Relaxed structures from a DFT study of these cases:
- a Si vacancy with added 2 H near the interface of Si3N4 on Si(001)
- a Si vacancy near the interface of Si3N4 on Si(001)

They can include metastable forms and reference structures, such as a clean host or a free molecule. Learned potentials proposed many of the starting structures, and made any amorphous part.

A periodic cell (H20N72Si162, charge -1, net moment 1 μB), relaxed in HSE06:
254
Lattice="11.5491 0 0 0 11.5491 0 0.5542 0.4135 28.1478" pbc="T T T"
N 6.871 3.535 0.031
Si 6.561 8.946 0.032
N 11.416 5.011 0.096
N 6.555 10.633 0.12
H 0.105 5.982 0.253
N 4.047 3.945 0.457
N 4.16 0.225 0.571
Si 9.712 0.456 0.792
Si 9.933 4.557 0.98
Si 9.719 8.471 0.961
Si 2.493 3.471 1.137
Si 5.645 3.809 1.208
Si 2.553 11.527 1.237
Si 2.825 7.739 1.34
Si 5.647 11.417 1.408
Si 5.215 7.843 1.554
Si 9.968 2.374 2.209
Si 2.135 5.672 2.334
Si 9.78 6.399 2.365
Si 5.89 5.817 2.501
Si 9.636 10.213 2.471
Si 5.992 1.928 2.568
Si 2.176 9.654 2.582
Si 2.275 1.821 2.698
Si 5.72 9.69 2.93
Si 8.036 2.186 3.712
Si 0.198 6.077 3.687
Si 0.207 2.176 3.775
Si 7.878 6.07 3.756
Si 0.107 9.907 3.758
Si 3.971 5.792 3.878
Si 7.831 9.873 3.945
Si 4.15 1.955 4.051
Si 3.848 9.76 4.224
Si 0.188 4.139 5.099
Si 7.932 4.106 5.105
Si 0.181 7.948 5.124
Si 0.171 0.255 5.176
Si 7.894 0.301 5.208
Si 7.857 7.907 5.222
Si 4.052 3.954 5.297
Si 3.957 7.72 5.31
Si 4.01 0.152 5.491
Si 9.832 4.103 6.502
Si 9.818 7.884 6.519
Si 9.813 0.229 6.571
Si 2.066 4.065 6.556
Si 6.026 4.064 6.553
Si 2.029 7.875 6.605
Si 5.939 7.867 6.586
Si 2.014 0.238 6.676
Si 6.02 0.222 6.675
Si 9.81 2.198 7.893
Si 9.814 5.995 7.926
Si 9.808 9.807 7.884
Si 2.042 2.189 7.976
Si 5.984 2.183 7.973
Si 2.061 5.965 7.959
Si 5.977 5.967 7.953
Si 2.074 9.804 7.958
Si 5.982 9.789 7.954
Si 4.011 2.193 9.284
Si 7.92 2.2 9.304
Si 11.681 2.203 9.324
Si 4.021 5.992 9.284
Si 7.893 5.99 9.311
Si 11.711 5.986 9.33
Si 4.03 9.827 9.286
Si 7.916 9.791 9.288
Si 11.693 9.793 9.294
Si 4.052 0.23 10.59
Si 7.901 0.218 10.56
Si 11.688 0.211 10.569
Si 4.031 4.104 10.679
Si 7.865 4.108 10.718
Si 11.707 4.11 10.728
Si 4.027 7.901 10.677
Si 7.894 7.895 10.699
Si 11.711 7.898 10.713
Si 2.075 0.254 11.87
Si 6.001 0.357 11.907
Si 9.795 11.71 11.942
Si 5.923 4.037 12.078
Si 2.117 4.148 12.056
Si 9.791 4.081 12.086
Si 9.796 7.81 12.1
Si 5.947 7.945 12.056
Si 2.109 7.956 12.073
Si 2.035 2.138 13.25
Si 9.769 2.072 13.284
Si 9.789 9.792 13.329
Si 2.093 9.977 13.329
Si 5.972 9.999 13.257
Si 5.7 2.119 13.428
Si 5.944 6 13.434
Si 2.093 6.051 13.5
Si 9.8 5.922 13.59
H 3.239 2.079 14.129
Si 7.771 2.016 14.459
Si 11.694 2.025 14.581
Si 4.056 10.434 14.575
Si 7.857 9.776 14.66
Si 11.705 9.801 14.683
Si 4.046 6.44 14.757
Si 7.794 5.839 14.91
Si 11.777 5.924 14.979
H 3.97 3.857 15.658
Si 4.12 8.545 15.902
Si 7.84 11.747 15.919
Si 11.649 11.72 16.011
Si 7.846 3.694 16.058
Si 11.766 3.769 16.112
Si 7.772 7.877 16.102
Si 11.837 7.988 16.212
Si 4.021 0.565 16.336
Si 3.998 2.913 16.815
H 9.613 9.803 17.145
Si 9.694 0.674 17.281
Si 9.802 3.149 17.269
Si 9.737 8.308 17.284
Si 5.913 8.518 17.43
Si 2.344 8.667 17.38
Si 6.069 11.638 17.466
Si 1.961 11.729 17.458
Si 6.239 3.042 17.71
Si 1.782 3.132 17.816
N 6.132 10.064 18.222
N 2.067 10.187 18.288
N 2.762 7.393 18.504
N 6.457 1.428 18.556
N 1.47 1.514 18.558
H 6.306 6.542 18.61
N 5.624 7.294 18.633
N 9.804 3.96 18.884
H 11.591 7.14 18.86
H 6.888 10.011 18.913
N 6.668 4.251 18.953
N 1.345 4.418 18.968
N 4.027 5.045 19.421
Si 4.168 6.778 19.357
Si 9.895 11.127 19.415
Si 1.36 7.29 19.509
N 11.103 9.863 19.466
Si 9.803 8.683 19.602
Si 8.239 4.026 19.698
Si 11.326 4.187 19.774
Si 1.216 10.1 19.812
Si 0.688 1.283 20.123
N 8.712 10.027 20.102
Si 5.375 4.238 20.171
Si 2.487 4.843 20.246
Si 6.473 1.637 20.28
N 10.588 0.783 20.36
N 1.619 8.673 20.542
H 9.976 1.562 20.576
N 5.121 2.641 20.698
N 7.841 2.608 20.686
N 0.452 2.858 20.69
N 1.76 6.285 20.785
H 4.01 10.212 20.896
N 1.554 11.471 20.857
N 9.302 7.74 20.993
N 8.4 5.038 21.1
N 4.163 7.134 21.147
H 6.113 8.613 21.102
N 10.959 5.041 21.274
Si 2.582 7.675 21.509
N 6.017 0.53 21.559
N 5.787 5.052 21.644
H 6.532 5.731 21.565
Si 8.35 9.188 21.597
Si 9.608 6.133 21.687
N 3.1 4.336 21.802
N 6.625 9.188 21.766
N 3.998 10.379 21.901
Si 8.301 3.598 22.034
Si 11.246 3.477 22.067
Si 4.886 1.758 22.165
Si 4.296 5.666 22.182
Si 2.65 11.442 22.238
Si 5.708 10.543 22.319
N 3.171 1.543 22.368
N 9.783 2.792 22.43
H 11.602 8.705 22.445
Si 2.509 3.079 22.834
H 11.022 11.567 22.808
N 11.315 7.942 23.044
N 2.422 8.053 23.1
N 0.828 3.031 23.23
N 8.98 9.532 23.224
N 9.294 6.407 23.423
N 7.987 3.804 23.744
N 5.442 2.009 23.822
Si 9.826 8.076 23.82
N 2.102 10.819 23.815
N 10.896 11.523 23.818
N 8.227 0.935 23.876
Si 9.103 2.41 23.937
N 4.236 5.922 23.892
Si 1.114 7.407 23.924
N 6.062 10.797 24.024
N 1.376 5.768 24.089
Si 9.236 11.07 24.18
H 4.436 7.91 24.252
Si 2.669 9.227 24.304
Si 6.59 0.86 24.448
N 3.091 3.506 24.37
H 0.622 5.253 24.532
Si 8.404 5.323 24.493
Si 2.846 5.181 24.732
N 4.3 8.812 24.697
Si 11.989 2.732 24.849
Si 0.807 11.53 24.773
N 7.051 6.289 24.896
Si 5.502 5.627 25.007
N 10.283 2.505 25.099
Si 4.474 2.777 25.068
N 1.403 8.419 25.312
Si 5.558 9.752 25.303
N 1.302 1.474 25.536
N 10.102 8.395 25.545
N 5.237 4.13 25.783
N 11.956 4.077 25.904
N 8.811 10.825 25.855
N 9.134 4.894 26.024
N 11.901 10.704 26.144
N 6.579 0.994 26.19
N 3.933 1.713 26.313
Si 10.319 3.725 26.265
N 6.983 8.828 26.288
Si 11.666 9.031 26.25
Si 6.769 7.063 26.446
Si 8.823 9.215 26.351
N 2.822 5.327 26.474
N 4.755 10.559 26.539
N 5.192 6.508 26.553
Si 2.317 1.708 26.94
Si 5.044 0.617 27.003
H 4.032 10.029 27.003
Si 8.005 11.928 27.031
Si 4.445 5.053 27.059
Si 1.43 4.565 27.155
H 10.27 3.258 27.652
Si 8.592 5.088 27.688
N 7.786 6.581 27.698
Si 12.001 11.071 27.82
N 9.036 1.321 27.895
N 2.077 3.177 27.933
N 11.603 9.246 28.017
N 2.039 11.881 27.999
H 7.761 2.981 28.124
H 8.376 7.316 28.075
H 3.003 8.345 28.058
N 8.843 8.993 28.058
